Relaxed structures from a DFT study of As on N's site in AlN (P63mc)

They can include metastable forms and reference structures, such as a clean host or a free molecule. Learned potentials proposed many of the starting structures, and made any amorphous part.

A periodic cell (Al150AsN149, charge +2, net moment 2 μB), relaxed in r2SCAN:
300
Lattice="15.5355 0 0 -7.7677 13.4541 0 0 0 14.9367" pbc="T T T"
Al -0.005 1.79 -0.001
Al 9.325 1.79 -0.001
Al 12.428 1.795 -0.001
Al -1.559 4.482 0
Al 10.879 4.482 0
Al -4.657 9.867 -0.001
Al -1.558 9.868 -0.001
Al 3.106 12.565 0
Al 6.214 12.565 0
Al 4.66 6.26 1.739
N 4.66 4.407 1.804
N 3.062 7.205 1.829
N 6.258 7.205 1.829
N 0.001 1.796 1.9
N 3.104 1.776 1.892
N 6.216 1.776 1.892
N 9.319 1.796 1.9
N 12.428 1.797 1.898
N -1.552 4.485 1.901
N 1.562 4.487 1.902
N 7.758 4.487 1.902
N 10.872 4.485 1.901
N -3.108 7.176 1.898
N -0.005 7.177 1.901
N 9.325 7.177 1.901
N -4.66 9.864 1.9
N -1.555 9.865 1.9
N 1.547 9.874 1.896
N 4.66 9.866 1.903
N 7.773 9.874 1.896
N -3.108 12.549 1.898
N -6.212 12.554 1.894
N -0.003 12.554 1.894
N 3.106 12.561 1.9
N 6.214 12.561 1.9
Al 1.546 0.887 2.482
Al 4.66 0.883 2.483
Al 7.774 0.887 2.482
Al 10.876 0.902 2.488
Al 13.979 0.902 2.488
Al -0.003 3.586 2.489
Al 3.098 3.559 2.474
Al 6.222 3.559 2.474
Al 9.323 3.586 2.489
Al 12.428 3.587 2.488
Al -1.561 6.276 2.482
Al 1.54 6.277 2.473
Al 7.78 6.277 2.473
Al 10.881 6.276 2.482
Al -3.108 8.969 2.486
Al -0.005 8.974 2.485
Al 3.098 8.995 2.48
Al 6.221 8.994 2.48
Al 9.325 8.974 2.485
Al -4.662 11.658 2.486
Al -1.554 11.658 2.486
Al 1.55 11.672 2.482
Al 4.66 11.673 2.49
Al 7.769 11.672 2.482
As 4.658 6.251 4.211
N 1.534 0.878 4.383
N 4.66 0.881 4.392
N 7.787 0.878 4.382
N 10.877 0.908 4.387
N 13.979 0.908 4.387
N 3.068 3.502 4.383
N 6.254 3.501 4.383
N 0.003 3.594 4.392
N 9.317 3.594 4.392
N 12.428 3.59 4.388
N -1.566 6.274 4.384
N 1.524 6.289 4.389
N 7.796 6.288 4.389
N 10.887 6.273 4.384
N -3.108 8.967 4.389
N -0.002 8.974 4.394
N 9.322 8.974 4.394
N 3.064 9.064 4.388
N 6.255 9.062 4.388
N -4.663 11.657 4.389
N -1.552 11.657 4.389
N 1.547 11.694 4.383
N 4.66 11.678 4.391
N 7.773 11.693 4.383
Al 3.076 1.72 4.984
Al 6.244 1.72 4.984
Al -0.006 1.794 4.978
Al 9.326 1.794 4.978
Al 12.428 1.8 4.979
Al -1.558 4.48 4.979
Al 1.554 4.471 4.992
Al 7.767 4.471 4.992
Al 10.878 4.48 4.979
Al -3.108 7.178 4.981
Al -0.059 7.186 4.986
Al 9.379 7.186 4.986
Al -4.652 9.87 4.981
Al -1.564 9.87 4.981
Al 1.509 9.941 4.987
Al 4.66 9.903 4.993
Al 7.811 9.94 4.986
Al -3.108 12.54 4.981
Al -6.211 12.557 4.982
Al -0.004 12.557 4.982
Al 3.106 12.576 4.979
Al 6.214 12.576 4.979
Al 4.662 4.119 5.081
Al 2.816 7.403 5.114
Al 6.506 7.402 5.115
N 0.002 1.795 6.877
N 3.105 1.786 6.884
N 6.215 1.786 6.884
N 9.319 1.795 6.877
N 12.428 1.797 6.878
N -1.553 4.487 6.878
N 1.559 4.488 6.89
N 4.66 4.451 6.92
N 7.761 4.487 6.89
N 10.874 4.487 6.878
N -3.108 7.176 6.878
N 0 7.176 6.882
N 3.085 7.199 6.931
N 6.235 7.199 6.931
N 9.32 7.176 6.882
N -4.661 9.865 6.879
N -1.555 9.865 6.879
N 1.551 9.873 6.886
N 4.66 9.872 6.894
N 7.768 9.873 6.886
N -6.213 12.556 6.88
N -3.108 12.551 6.879
N -0.003 12.556 6.88
N 3.104 12.562 6.879
N 6.216 12.562 6.879
Al 1.546 0.891 7.476
Al 4.66 0.884 7.476
Al 7.774 0.891 7.476
Al 10.876 0.903 7.47
Al 13.98 0.903 7.47
Al -0.008 3.584 7.471
Al 3.084 3.566 7.51
Al 6.236 3.565 7.51
Al 9.329 3.583 7.471
Al 12.428 3.588 7.47
Al -1.561 6.276 7.475
Al 1.527 6.266 7.513
Al 4.66 6.274 7.475
Al 7.793 6.265 7.513
Al 10.881 6.276 7.475
Al -3.108 8.97 7.473
Al -0.007 8.975 7.478
Al 3.105 9.012 7.522
Al 6.214 9.012 7.522
Al 9.327 8.975 7.478
Al -4.661 11.658 7.473
Al -1.555 11.658 7.473
Al 1.552 11.674 7.478
Al 4.66 11.68 7.474
Al 7.768 11.673 7.478
N 1.551 0.896 9.37
N 4.66 0.893 9.37
N 7.769 0.896 9.37
N 10.875 0.899 9.368
N 13.981 0.899 9.368
N -0.002 3.588 9.367
N 3.106 3.585 9.396
N 6.214 3.585 9.396
N 9.322 3.588 9.367
N 12.428 3.59 9.368
N -1.554 6.279 9.37
N 1.553 6.279 9.397
N 4.66 6.278 9.376
N 7.767 6.279 9.397
N 10.874 6.279 9.37
N -3.108 8.969 9.369
N -0.001 8.97 9.372
N 3.107 8.973 9.403
N 6.213 8.973 9.403
N 9.321 8.97 9.371
N -4.662 11.659 9.37
N -1.554 11.659 9.37
N 1.554 11.663 9.372
N 4.66 11.666 9.37
N 7.766 11.663 9.372
Al -0.003 1.793 9.96
Al 3.105 1.779 9.964
Al 6.215 1.779 9.964
Al 9.324 1.793 9.96
Al 12.428 1.796 9.959
Al -1.557 4.484 9.96
Al 1.541 4.477 9.97
Al 4.66 4.484 9.98
Al 7.779 4.477 9.97
Al 10.877 4.484 9.96
Al -3.108 7.177 9.961
Al -0.012 7.181 9.967
Al 3.108 7.175 9.983
Al 6.212 7.175 9.983
Al 9.332 7.181 9.967
Al -4.658 9.867 9.962
Al -1.558 9.868 9.962
Al 1.541 9.876 9.969
Al 4.66 9.885 9.976
Al 7.779 9.876 9.969
Al -6.213 12.556 9.961
Al -3.108 12.551 9.961
Al -0.002 12.556 9.961
Al 3.106 12.564 9.962
Al 6.214 12.564 9.962
N -0.001 1.793 11.858
N 3.106 1.783 11.856
N 6.214 1.783 11.856
N 9.321 1.793 11.858
N 12.428 1.795 11.857
N -1.555 4.485 11.859
N 1.544 4.48 11.86
N 4.66 4.49 11.898
N 7.776 4.48 11.86
N 10.875 4.485 11.859
N -3.108 7.176 11.858
N -0.007 7.179 11.86
N 3.113 7.172 11.9
N 6.207 7.172 11.9
N 9.327 7.179 11.86
N -4.66 9.866 11.859
N -1.556 9.866 11.859
N 1.545 9.871 11.861
N 4.66 9.878 11.865
N 7.775 9.871 11.861
N -6.214 12.555 11.858
N -3.108 12.553 11.858
N -0.002 12.555 11.858
N 3.106 12.56 11.86
N 6.214 12.56 11.86
Al 1.548 0.891 12.446
Al 4.66 0.887 12.446
Al 7.772 0.891 12.446
Al 10.876 0.899 12.448
Al 13.98 0.899 12.448
Al 3.087 3.569 12.428
Al 6.233 3.569 12.428
Al 12.428 3.587 12.448
Al -1.56 6.277 12.448
Al 1.531 6.27 12.433
Al 7.789 6.27 12.433
Al 10.88 6.277 12.448
Al -3.108 8.969 12.448
Al -0.007 8.973 12.45
Al 3.102 8.993 12.434
Al 6.218 8.993 12.434
Al -4.661 11.659 12.447
Al -1.555 11.659 12.447
Al 1.551 11.668 12.448
Al 7.769 11.667 12.448
Al -0.011 3.582 12.45
Al 9.331 3.582 12.45
Al 4.66 6.276 12.481
Al 9.327 8.973 12.45
Al 4.66 11.675 12.453
N 1.545 0.89 14.344
N 4.66 0.892 14.345
N 7.775 0.89 14.344
N 10.876 0.899 14.347
N 13.98 0.899 14.347
N -0.006 3.585 14.35
N 3.078 3.561 14.321
N 6.242 3.561 14.321
N 9.326 3.585 14.35
N 12.428 3.587 14.347
N -1.56 6.276 14.348
N 1.524 6.267 14.33
N 7.796 6.267 14.33
N 10.88 6.276 14.348
N -3.108 8.968 14.348
N -0.001 8.969 14.35
N 3.101 9.001 14.33
N 6.219 9.001 14.33
N 9.321 8.969 14.35
N -4.662 11.658 14.346
N -1.554 11.658 14.346
N 1.553 11.668 14.346
N 7.767 11.668 14.346
N 4.66 11.669 14.351
N 4.66 6.274 14.493
Al 4.66 4.365 14.84
Al 3.016 7.229 14.847
Al 6.304 7.229 14.847
Al 3.097 1.767 14.93
Al 6.223 1.767 14.93
Al 1.541 4.474 14.93
Al 7.779 4.474 14.93
Al -3.108 7.177 14.935
Al -0.023 7.178 14.934
Al 9.343 7.178 14.934
Al 1.538 9.886 14.933
Al 4.66 9.885 14.933
Al 7.782 9.886 14.933
Al -3.108 12.55 14.934
Al -6.213 12.555 14.933
Al -0.002 12.555 14.933

A periodic cell (Al150AsN149, charge +1, net moment 1 μB), relaxed in r2SCAN:
300
Lattice="15.5355 0 0 -7.7677 13.4541 0 0 0 14.9367" pbc="T T T"
Al -0.004 1.792 0.001
Al 9.324 1.792 0.001
Al 12.428 1.794 0.001
Al -1.558 4.483 0.001
Al 10.878 4.483 0.001
Al -4.658 9.868 -0.001
Al -1.557 9.868 -0.001
Al -3.108 12.554 -0.001
Al 3.106 12.561 0.001
Al 6.214 12.561 0.001
N 4.66 4.423 1.824
N 3.053 7.206 1.824
N 6.267 7.206 1.824
N -0.001 1.794 1.901
N 3.104 1.782 1.894
N 6.216 1.782 1.894
N 9.321 1.794 1.901
N 12.428 1.794 1.899
N -1.554 4.484 1.901
N 1.559 4.488 1.903
N 7.761 4.488 1.903
N 10.874 4.484 1.901
Al 4.66 6.279 1.873
N -3.108 7.179 1.894
N -0.012 7.18 1.894
N 9.332 7.18 1.894
N -4.658 9.868 1.899
N -1.557 9.868 1.899
N 1.544 9.874 1.894
N 4.66 9.86 1.903
N 7.776 9.874 1.894
N -6.212 12.556 1.894
N -3.108 12.554 1.899
N -0.004 12.556 1.894
N 3.107 12.557 1.901
N 6.213 12.557 1.901
Al 1.548 0.89 2.485
Al 4.66 0.889 2.487
Al 7.772 0.89 2.485
Al 10.876 0.898 2.49
Al 13.979 0.898 2.49
Al -0.003 3.586 2.493
Al 3.098 3.568 2.487
Al 6.222 3.568 2.487
Al 9.323 3.586 2.493
Al 12.428 3.586 2.49
Al -1.563 6.278 2.485
Al 1.532 6.281 2.487
Al 7.788 6.281 2.487
Al 10.883 6.278 2.485
Al -3.108 8.97 2.487
Al -0.008 8.973 2.487
Al 3.093 8.986 2.487
Al 6.226 8.986 2.487
Al 9.328 8.973 2.487
Al -4.661 11.66 2.487
Al -1.555 11.66 2.487
Al 1.549 11.668 2.485
Al 4.66 11.663 2.493
Al 7.771 11.668 2.485
As 4.66 6.279 4.322
N 1.533 0.874 4.384
N 4.66 0.882 4.394
N 7.787 0.874 4.384
N 10.878 0.899 4.389
N 13.977 0.899 4.389
N 3.062 3.495 4.389
N 6.258 3.495 4.389
N -0.004 3.586 4.393
N 9.324 3.586 4.393
N 12.428 3.583 4.389
N -1.584 6.272 4.384
N 1.45 6.286 4.389
N 7.87 6.286 4.389
N 10.904 6.272 4.384
N -3.108 8.97 4.39
N -0.014 8.977 4.394
N 9.334 8.977 4.394
N 3.049 9.055 4.389
N 6.271 9.055 4.389
N -4.661 11.66 4.39
N -1.554 11.66 4.39
N 1.543 11.689 4.384
N 4.66 11.664 4.393
N 7.776 11.689 4.384
Al 3.074 1.725 4.986
Al 6.246 1.725 4.986
Al -0.007 1.791 4.978
Al 9.327 1.791 4.978
Al 12.428 1.794 4.979
Al -1.56 4.481 4.978
Al 1.548 4.482 4.985
Al 7.772 4.482 4.985
Al 10.88 4.481 4.978
Al -3.108 7.178 4.983
Al -0.076 7.182 4.986
Al 9.396 7.182 4.986
Al -4.65 9.873 4.982
Al -1.565 9.873 4.982
Al 1.509 9.929 4.986
Al 4.66 9.872 4.985
Al 7.811 9.929 4.986
Al -3.108 12.545 4.982
Al -6.213 12.556 4.983
Al -0.003 12.556 4.983
Al 3.107 12.564 4.978
Al 6.213 12.564 4.978
Al 4.66 4.144 5.071
Al 2.811 7.346 5.071
Al 6.509 7.346 5.071
N 0 1.792 6.879
N 3.103 1.782 6.887
N 6.217 1.782 6.887
N 9.32 1.792 6.879
N 12.428 1.794 6.88
N 4.66 4.441 6.927
N -1.556 4.486 6.879
N 1.555 4.486 6.889
N 7.765 4.486 6.889
N 10.876 4.486 6.879
N -3.108 7.178 6.882
N -0.012 7.178 6.887
N 3.068 7.198 6.927
N 6.252 7.198 6.927
N 9.332 7.178 6.887
N -4.658 9.868 6.881
N -1.558 9.868 6.881
N 1.545 9.875 6.887
N 4.66 9.864 6.889
N 7.775 9.875 6.887
N -6.212 12.556 6.882
N -3.108 12.553 6.881
N -0.003 12.556 6.882
N 3.105 12.558 6.879
N 6.215 12.558 6.879
Al 4.66 6.279 7.45
Al 1.546 0.89 7.477
Al 4.66 0.888 7.476
Al 7.774 0.89 7.477
Al 10.876 0.898 7.469
Al 13.98 0.898 7.469
Al -0.008 3.584 7.468
Al 3.084 3.568 7.504
Al 6.236 3.568 7.504
Al 9.328 3.584 7.468
Al 12.428 3.586 7.469
Al -1.563 6.276 7.477
Al 1.524 6.269 7.504
Al 7.796 6.269 7.504
Al 10.883 6.276 7.477
Al -3.108 8.971 7.474
Al -0.009 8.974 7.476
Al 3.1 8.999 7.504
Al 6.22 8.999 7.504
Al 9.329 8.974 7.476
Al -4.66 11.66 7.474
Al -1.555 11.66 7.474
Al 1.551 11.67 7.477
Al 4.66 11.669 7.468
Al 7.769 11.67 7.477
N 1.55 0.896 9.373
N 4.66 0.894 9.372
N 7.77 0.896 9.373
N 10.875 0.897 9.368
N 13.98 0.897 9.368
N -0.004 3.586 9.367
N 3.103 3.584 9.393
N 6.217 3.584 9.393
N 9.324 3.586 9.367
N 12.428 3.587 9.368
N -1.557 6.277 9.373
N 1.548 6.277 9.393
N 4.66 6.279 9.362
N 7.772 6.277 9.393
N 10.877 6.277 9.373
N -3.108 8.969 9.372
N -0.003 8.971 9.372
N 3.105 8.975 9.393
N 6.215 8.975 9.393
N 9.323 8.971 9.372
N -4.662 11.66 9.371
N -1.554 11.66 9.371
N 1.553 11.663 9.373
N 4.66 11.664 9.367
N 7.767 11.663 9.373
Al -0.004 1.793 9.96
Al 3.105 1.783 9.964
Al 6.215 1.783 9.964
Al 9.324 1.793 9.96
Al 12.428 1.794 9.959
Al -1.557 4.483 9.96
Al 1.542 4.478 9.967
Al 4.66 4.487 9.967
Al 7.778 4.478 9.967
Al 10.877 4.483 9.96
Al -3.108 7.177 9.962
Al -0.011 7.18 9.964
Al 3.108 7.175 9.967
Al 6.212 7.175 9.967
Al 9.331 7.18 9.964
Al -4.658 9.868 9.962
Al -1.557 9.868 9.962
Al 1.544 9.873 9.964
Al 4.66 9.879 9.967
Al 7.776 9.873 9.964
Al -6.214 12.557 9.962
Al -3.108 12.554 9.962
Al -0.002 12.557 9.962
Al 3.107 12.561 9.96
Al 6.213 12.561 9.96
N -0.002 1.793 11.859
N 3.106 1.786 11.858
N 6.214 1.786 11.858
N 9.322 1.793 11.859
N 12.428 1.794 11.858
N -1.555 4.484 11.859
N 1.545 4.48 11.858
N 4.66 4.491 11.884
N 7.775 4.48 11.858
N 10.875 4.484 11.859
N -3.108 7.177 11.859
N -0.008 7.179 11.858
N 3.112 7.173 11.884
N 6.208 7.173 11.884
N 9.328 7.179 11.858
N -4.659 9.867 11.859
N -1.556 9.867 11.859
N 1.546 9.871 11.858
N 4.66 9.876 11.858
N 7.774 9.871 11.858
N -6.214 12.557 11.859
N -3.108 12.555 11.859
N -0.002 12.557 11.859
N 3.106 12.559 11.859
N 6.213 12.559 11.859
Al 1.549 0.893 12.447
Al 4.66 0.891 12.448
Al 7.771 0.893 12.447
Al 10.876 0.898 12.449
Al 13.98 0.898 12.449
Al 3.092 3.576 12.431
Al 6.228 3.576 12.431
Al 12.428 3.586 12.449
Al -1.559 6.277 12.447
Al 1.535 6.272 12.431
Al 7.785 6.272 12.431
Al 10.879 6.277 12.447
Al -3.108 8.97 12.448
Al -0.006 8.973 12.448
Al 3.103 8.988 12.431
Al 6.217 8.988 12.431
Al 9.326 8.973 12.448
Al -4.661 11.66 12.448
Al -1.555 11.66 12.448
Al 1.552 11.665 12.447
Al 7.768 11.665 12.447
Al -0.008 3.583 12.451
Al 9.328 3.583 12.451
Al 4.66 6.279 12.473
Al 4.66 11.669 12.451
N 1.547 0.893 14.345
N 4.66 0.895 14.346
N 7.773 0.893 14.345
N 10.875 0.898 14.348
N 13.98 0.898 14.348
N 3.085 3.569 14.325
N 6.235 3.569 14.325
N 12.428 3.586 14.348
N -1.56 6.276 14.345
N 1.526 6.269 14.325
N 7.793 6.269 14.325
N 10.88 6.276 14.345
N -3.108 8.97 14.346
N -0.003 8.971 14.346
N 3.101 8.997 14.325
N 6.219 8.997 14.325
N 9.323 8.971 14.346
N -4.661 11.66 14.346
N -1.555 11.66 14.346
N 1.553 11.667 14.345
N 7.767 11.667 14.345
N -0.005 3.585 14.35
N 9.325 3.585 14.35
N 4.66 11.665 14.35
N 4.66 6.279 14.454
Al 3.099 1.777 14.933
Al 6.221 1.777 14.933
Al 4.66 4.398 14.86
Al 1.544 4.48 14.933
Al 7.776 4.48 14.933
Al -3.108 7.177 14.934
Al -0.019 7.178 14.933
Al 3.031 7.219 14.86
Al 6.289 7.219 14.86
Al 9.339 7.178 14.933
Al 1.541 9.881 14.933
Al 4.66 9.877 14.933
Al 7.779 9.881 14.933
Al -6.214 12.556 14.934
Al -0.002 12.556 14.934

A periodic cell (Al150AsN149), relaxed in r2SCAN:
300
Lattice="15.5355 0 0 -7.7677 13.4541 0 0 0 14.9367" pbc="T T T"
Al -0.003 1.793 0.003
Al 9.321 1.793 0.003
Al 12.427 1.794 0.003
Al -1.556 4.484 0.003
Al 10.875 4.484 0.003
Al -3.108 7.177 0
Al -4.661 9.867 0.001
Al -1.556 9.867 0.001
Al -6.215 12.557 0
Al -3.108 12.556 0.001
Al -0.002 12.557 0
Al 3.106 12.559 0.003
Al 6.213 12.559 0.003
N 4.659 4.421 1.789
N 3.05 7.208 1.789
N 6.268 7.208 1.789
N -0.002 1.795 1.903
N 3.103 1.784 1.894
N 6.215 1.784 1.894
N 9.32 1.795 1.903
N 12.427 1.794 1.901
N -1.554 4.484 1.903
N 1.56 4.49 1.901
N 7.758 4.49 1.901
N 10.873 4.484 1.903
N -3.108 7.178 1.896
N -0.011 7.178 1.894
N 9.33 7.178 1.894
N -4.659 9.868 1.9
N -1.558 9.868 1.9
N 1.545 9.873 1.894
N 4.659 9.857 1.901
N 7.774 9.873 1.894
N -6.213 12.556 1.896
N -3.108 12.554 1.9
N -0.003 12.556 1.896
N 3.107 12.557 1.903
N 6.212 12.557 1.903
Al 4.659 6.279 2.078
Al 1.55 0.893 2.486
Al 4.659 0.893 2.486
Al 7.768 0.893 2.486
Al 10.874 0.898 2.491
Al 13.98 0.898 2.491
Al 0.003 3.591 2.493
Al 3.115 3.581 2.483
Al 6.204 3.581 2.482
Al 9.315 3.591 2.493
Al 12.427 3.587 2.491
Al -1.559 6.279 2.486
Al 1.551 6.29 2.482
Al 7.768 6.29 2.482
Al 10.878 6.279 2.486
Al -3.108 8.97 2.488
Al -0.005 8.971 2.486
Al 3.095 8.965 2.482
Al 6.223 8.965 2.482
Al 9.323 8.971 2.486
Al -4.662 11.66 2.488
Al -1.555 11.66 2.488
Al 1.55 11.664 2.485
Al 4.659 11.655 2.493
Al 7.769 11.664 2.485
As 4.659 6.279 4.345
N 1.534 0.875 4.385
N 4.659 0.88 4.394
N 7.785 0.875 4.385
N 10.877 0.899 4.39
N 13.977 0.899 4.39
N 3.068 3.498 4.391
N 6.25 3.498 4.391
N -0.001 3.588 4.394
N 9.32 3.588 4.394
N 12.427 3.584 4.39
N -1.583 6.274 4.385
N 1.456 6.291 4.391
N 7.863 6.291 4.391
N 10.902 6.274 4.385
N -3.108 8.97 4.39
N -0.017 8.978 4.394
N 3.047 9.047 4.391
N 6.272 9.047 4.391
N 9.335 8.978 4.394
N -4.661 11.66 4.39
N -1.555 11.66 4.39
N 1.542 11.687 4.385
N 4.659 11.66 4.394
N 7.776 11.687 4.385
Al 3.078 1.733 4.984
Al 6.241 1.733 4.984
Al -0.005 1.793 4.977
Al 9.323 1.793 4.977
Al 12.427 1.794 4.979
Al -1.557 4.483 4.977
Al 1.558 4.488 4.982
Al 7.761 4.488 4.982
Al 10.876 4.483 4.977
Al -3.108 7.178 4.982
Al -0.068 7.182 4.984
Al 9.386 7.182 4.984
Al -4.652 9.872 4.982
Al -1.565 9.872 4.982
Al 1.514 9.921 4.984
Al 4.659 9.86 4.982
Al 7.805 9.921 4.984
Al -3.108 12.546 4.982
Al -6.214 12.556 4.982
Al -0.003 12.556 4.982
Al 3.106 12.561 4.977
Al 6.212 12.561 4.977
Al 4.659 4.181 5.097
Al 2.843 7.327 5.097
Al 6.476 7.327 5.097
N -0.002 1.792 6.879
N 3.1 1.777 6.887
N 6.219 1.777 6.887
N 9.32 1.792 6.879
N 12.427 1.794 6.88
N -1.557 4.486 6.879
N 1.554 4.486 6.89
N 7.764 4.486 6.89
N 10.876 4.486 6.879
N -3.108 7.179 6.882
N -0.019 7.179 6.887
N 9.338 7.179 6.887
N -4.658 9.869 6.882
N -1.559 9.869 6.882
N 1.54 9.88 6.887
N 4.659 9.864 6.89
N 7.778 9.88 6.887
N -6.213 12.556 6.882
N -3.108 12.552 6.882
N -0.004 12.556 6.882
N 3.104 12.559 6.879
N 6.215 12.559 6.879
N 4.659 4.414 6.962
N 3.045 7.211 6.962
N 6.274 7.211 6.962
Al 4.659 6.279 7.408
Al 1.545 0.89 7.476
Al 4.659 0.889 7.475
Al 7.773 0.89 7.476
Al 10.875 0.898 7.469
Al 13.979 0.898 7.469
Al -0.006 3.585 7.466
Al 3.084 3.563 7.509
Al 6.235 3.563 7.509
Al 9.325 3.585 7.466
Al 12.427 3.586 7.469
Al -1.565 6.276 7.476
Al 1.52 6.272 7.509
Al 7.799 6.272 7.509
Al 10.883 6.276 7.476
Al -3.108 8.97 7.474
Al -0.009 8.974 7.475
Al 3.095 9.001 7.509
Al 6.223 9.001 7.509
Al 9.327 8.974 7.475
Al -4.661 11.66 7.474
Al -1.556 11.66 7.474
Al 1.549 11.67 7.476
Al 4.659 11.666 7.466
Al 7.769 11.67 7.476
N 4.659 6.279 9.343
N 1.548 0.894 9.373
N 4.659 0.893 9.372
N 7.771 0.894 9.373
N 10.875 0.898 9.369
N 13.979 0.898 9.369
N -0.008 3.584 9.366
N 3.093 3.578 9.396
N 6.225 3.578 9.396
N 9.327 3.584 9.366
N 12.427 3.587 9.369
N -1.56 6.276 9.373
N 1.537 6.273 9.396
N 7.781 6.273 9.396
N 10.878 6.276 9.373
N -3.108 8.969 9.372
N -0.005 8.971 9.372
N 3.103 8.985 9.396
N 6.215 8.985 9.396
N 9.323 8.971 9.372
N -4.662 11.661 9.372
N -1.555 11.661 9.372
N 1.552 11.666 9.373
N 4.659 11.668 9.366
N 7.767 11.666 9.373
Al 4.659 4.487 9.945
Al 3.108 7.174 9.945
Al 6.211 7.174 9.945
Al -0.005 1.793 9.961
Al 3.103 1.782 9.966
Al 6.215 1.782 9.966
Al 9.323 1.793 9.961
Al 12.427 1.794 9.959
Al -1.558 4.483 9.961
Al 1.539 4.477 9.967
Al 7.78 4.477 9.967
Al 10.876 4.483 9.961
Al -3.108 7.176 9.964
Al -0.013 7.179 9.966
Al 9.331 7.18 9.965
Al -4.66 9.868 9.962
Al -1.557 9.868 9.962
Al 1.543 9.874 9.966
Al 4.659 9.882 9.967
Al 7.775 9.874 9.965
Al -6.215 12.557 9.964
Al -3.108 12.555 9.962
Al -0.002 12.557 9.964
Al 3.106 12.561 9.961
Al 6.212 12.561 9.961
N -0.003 1.793 11.86
N 3.105 1.782 11.857
N 6.214 1.782 11.857
N 9.322 1.793 11.86
N 12.427 1.794 11.86
N -1.557 4.484 11.86
N 1.541 4.479 11.854
N 4.659 4.485 11.855
N 7.777 4.479 11.854
N 10.875 4.484 11.86
N -3.108 7.177 11.861
N -0.012 7.181 11.857
N 3.106 7.176 11.855
N 6.213 7.176 11.855
N 9.33 7.181 11.857
N -4.659 9.868 11.86
N -1.557 9.868 11.86
N 1.543 9.873 11.857
N 4.659 9.879 11.854
N 7.776 9.873 11.857
N -6.215 12.557 11.861
N -3.108 12.554 11.86
N -0.002 12.557 11.861
N 3.106 12.559 11.86
N 6.213 12.559 11.86
Al 4.659 0.892 12.449
Al 3.096 3.58 12.424
Al 6.223 3.58 12.424
Al 1.54 6.274 12.424
Al 4.659 6.279 12.438
Al 7.779 6.274 12.423
Al -3.108 8.97 12.45
Al -0.006 8.972 12.449
Al 3.104 8.982 12.424
Al 6.215 8.982 12.423
Al 9.324 8.972 12.449
Al -4.661 11.66 12.45
Al -1.555 11.66 12.45
Al 1.55 0.895 12.45
Al 7.769 0.895 12.45
Al 10.874 0.898 12.451
Al 13.98 0.898 12.451
Al -0.006 3.585 12.453
Al 9.325 3.585 12.453
Al 12.427 3.587 12.451
Al -1.558 6.278 12.45
Al 10.877 6.278 12.45
Al 1.552 11.664 12.45
Al 4.659 11.666 12.453
Al 7.767 11.664 12.45
N 1.548 0.894 14.347
N 4.659 0.895 14.346
N 7.771 0.894 14.347
N 10.874 0.898 14.35
N 13.98 0.898 14.35
N 3.087 3.573 14.313
N 6.232 3.573 14.313
N 12.427 3.587 14.35
N -1.56 6.276 14.347
N 1.53 6.27 14.313
N 7.789 6.27 14.313
N 10.878 6.276 14.347
N -3.108 8.97 14.348
N -0.003 8.971 14.346
N 3.102 8.993 14.313
N 6.216 8.993 14.313
N 9.322 8.971 14.346
N -4.662 11.66 14.348
N -1.555 11.66 14.348
N 1.552 11.666 14.347
N 7.767 11.666 14.347
N -0.005 3.586 14.351
N 9.323 3.586 14.351
N 4.659 6.279 14.361
N 4.659 11.664 14.351
Al 3.102 1.788 14.932
Al 6.216 1.788 14.932
Al 4.659 4.433 14.856
Al 1.552 4.485 14.929
Al 7.767 4.485 14.929
Al -0.008 7.175 14.932
Al 3.061 7.201 14.856
Al 6.257 7.201 14.856
Al 9.327 7.175 14.932
Al 1.549 9.873 14.932
Al 4.659 9.867 14.929
Al 7.77 9.873 14.932
